Relaxed structures from a DFT study of Co substituting for Al at the Σ5 (310)[001] symmetric tilt grain boundary in CsCl-type NiAl

They can include metastable forms and reference structures, such as a clean host or a free molecule. Learned potentials proposed many of the starting structures, and made any amorphous part.

A bicrystal and its third vector (Al83CoNi84, net moment 2 μB), relaxed in r2SCAN:
168
Lattice="8.5913 0 0.0001 0 9.056 0.0108 0.0002 0.031 26.1185" pbc="T T T"
Ni 0.001 7.189 1.185
Ni 2.866 7.189 1.185
Ni 5.729 7.188 1.185
Al 1.434 2.706 1.273
Al 4.297 2.707 1.273
Al 7.162 2.707 1.273
Al 1.434 9.051 1.86
Al 4.298 9.051 1.86
Al 7.161 9.051 1.86
Ni 0.002 4.566 2.008
Ni 2.865 4.566 2.008
Ni 5.729 4.566 2.007
Al 1.434 6.334 2.917
Al 4.298 6.333 2.917
Al 7.161 6.333 2.917
Ni 0.002 1.763 2.966
Ni 2.866 1.763 2.966
Ni 5.729 1.761 2.963
Ni 0.001 8.169 3.735
Ni 2.866 8.169 3.735
Ni 5.729 8.168 3.735
Al 1.434 3.616 3.851
Al 4.299 3.615 3.851
Al 7.16 3.615 3.851
Al 1.434 0.885 4.733
Al 4.299 0.885 4.735
Al 7.16 0.885 4.735
Ni 0.003 5.431 4.732
Ni 2.865 5.431 4.732
Ni 5.729 5.433 4.731
Al 1.434 7.26 5.587
Al 4.296 7.26 5.589
Al 7.163 7.26 5.589
Ni 0.003 2.691 5.678
Ni 2.864 2.691 5.678
Ni 5.729 2.688 5.68
Al 1.434 4.521 6.547
Al 4.297 4.519 6.539
Al 7.162 4.519 6.539
Ni 0.001 9.053 6.54
Ni 2.866 9.053 6.54
Ni 5.729 9.052 6.548
Ni 0.009 6.348 7.398
Ni 2.859 6.348 7.397
Ni 5.729 6.353 7.391
Al 1.434 1.786 7.484
Al 4.292 1.783 7.486
Al 7.167 1.783 7.486
Ni 5.729 3.601 8.343
Al 1.434 8.161 8.317
Al 4.299 8.161 8.33
Al 7.159 8.161 8.33
Ni 0.007 3.61 8.351
Ni 2.861 3.61 8.351
Al 4.3 5.428 9.216
Al 7.159 5.428 9.216
Ni 0.02 0.874 9.34
Ni 2.847 0.874 9.341
Ni 5.729 0.882 9.332
Al 1.434 5.436 9.288
Ni 0 7.293 10.06
Ni 2.867 7.293 10.059
Ni 5.729 7.276 10.108
Al 1.434 2.716 10.175
Al 4.297 2.704 10.167
Al 7.162 2.704 10.166
Ni 2.913 4.469 11.065
Ni 5.729 4.499 11.064
Ni 8.545 4.469 11.064
Al 4.296 9.049 11.19
Al 7.163 9.049 11.19
Al 1.434 8.955 11.251
Al 4.243 6.36 11.783
Al 7.216 6.359 11.783
Ni 0.017 1.823 11.896
Ni 2.85 1.823 11.896
Ni 5.73 1.841 11.899
Co 1.434 6.268 11.878
Al 1.434 3.723 13.022
Ni 5.73 8.069 13.035
Al 4.3 3.681 13.054
Al 7.159 3.681 13.054
Ni 2.932 8.101 13.076
Ni 8.528 8.1 13.075
Ni 0.008 1.947 14.246
Ni 2.861 1.947 14.246
Al 1.434 6.417 14.243
Ni 5.73 1.945 14.257
Al 4.309 6.409 14.326
Al 7.151 6.409 14.326
Al 1.434 0.071 14.852
Al 4.303 0.075 14.877
Al 7.157 0.075 14.876
Ni 0 4.561 15.04
Ni 2.869 4.561 15.04
Ni 5.73 4.553 15.051
Al 1.434 2.801 15.97
Al 4.293 2.794 15.976
Al 7.167 2.794 15.976
Ni 0.014 7.358 15.983
Ni 2.854 7.358 15.983
Ni 5.73 7.361 16.015
Ni 5.73 0.949 16.779
Ni 0.009 0.951 16.776
Ni 2.859 0.951 16.776
Al 1.434 5.508 16.876
Al 4.295 5.506 16.895
Al 7.164 5.506 16.895
Ni 0.006 3.696 17.787
Ni 2.863 3.696 17.787
Ni 5.73 3.691 17.78
Al 1.434 8.232 17.769
Al 4.291 8.234 17.772
Al 7.169 8.234 17.772
Al 1.434 1.86 18.633
Al 4.296 1.859 18.633
Al 7.163 1.859 18.633
Ni 0.006 6.429 18.715
Ni 2.863 6.429 18.715
Ni 5.73 6.433 18.718
Ni 0.005 0.067 19.57
Ni 2.863 0.067 19.57
Ni 5.73 0.068 19.567
Al 1.434 4.604 19.588
Al 4.298 4.603 19.587
Al 7.161 4.603 19.587
Ni 0.002 2.767 20.441
Ni 2.866 2.767 20.441
Ni 5.73 2.767 20.437
Al 1.434 7.335 20.526
Al 4.297 7.336 20.525
Al 7.163 7.336 20.525
Al 1.434 0.956 21.376
Al 4.299 0.957 21.373
Al 7.161 0.957 21.373
Ni 0.002 5.513 21.399
Ni 2.866 5.513 21.399
Ni 5.73 5.514 21.396
Al 1.434 3.692 22.269
Al 4.299 3.692 22.268
Al 7.16 3.692 22.268
Ni 0.002 8.24 22.38
Ni 2.866 8.24 22.38
Ni 5.73 8.24 22.38
Ni 0.001 1.835 23.143
Ni 2.867 1.835 23.143
Ni 5.73 1.834 23.145
Al 1.434 6.411 23.21
Al 4.299 6.411 23.21
Al 7.161 6.411 23.21
Ni 0.003 4.64 24.115
Ni 2.866 4.64 24.115
Ni 5.73 4.641 24.115
Al 1.434 0.069 24.259
Al 4.298 0.069 24.26
Al 7.162 0.069 24.26
Al 1.434 2.775 24.841
Al 4.298 2.776 24.841
Al 7.162 2.776 24.841
Ni 0.002 7.268 24.944
Ni 2.866 7.268 24.944
Ni 5.73 7.269 24.944
Ni 0.002 1.042 26.115
Ni 2.866 1.042 26.115
Ni 5.73 1.043 26.115
Al 1.434 5.429 26.12
Al 4.298 5.429 26.12
Al 7.161 5.429 26.12
